Relaxed crystal structures

Co2PdS3 (P42/mmc), relaxed in r2SCAN+rVV10:
{"group": "P4_2/mmc", "cell": {"a": 3.62, "c": 16.39}, "sites": [["Pd", "2c", 0, 0.5, 0], ["Co", "4i", 0, 0.5, 0.3308], ["S", "2e", 0, 0, 0.25], ["S", "4h", 0.5, 0.5, 0.0916]]}

Co2PtS3 (P63/mcm), relaxed in r2SCAN+rVV10:
{"group": "P6_3/mcm", "cell": {"a": 6.054, "c": 5.422}, "sites": [["Pt", "2b", 0, 0, 0], ["Co", "4d", "1/3", "2/3", 0], ["S", "6g", 0.3446, 0, 0.25]]}
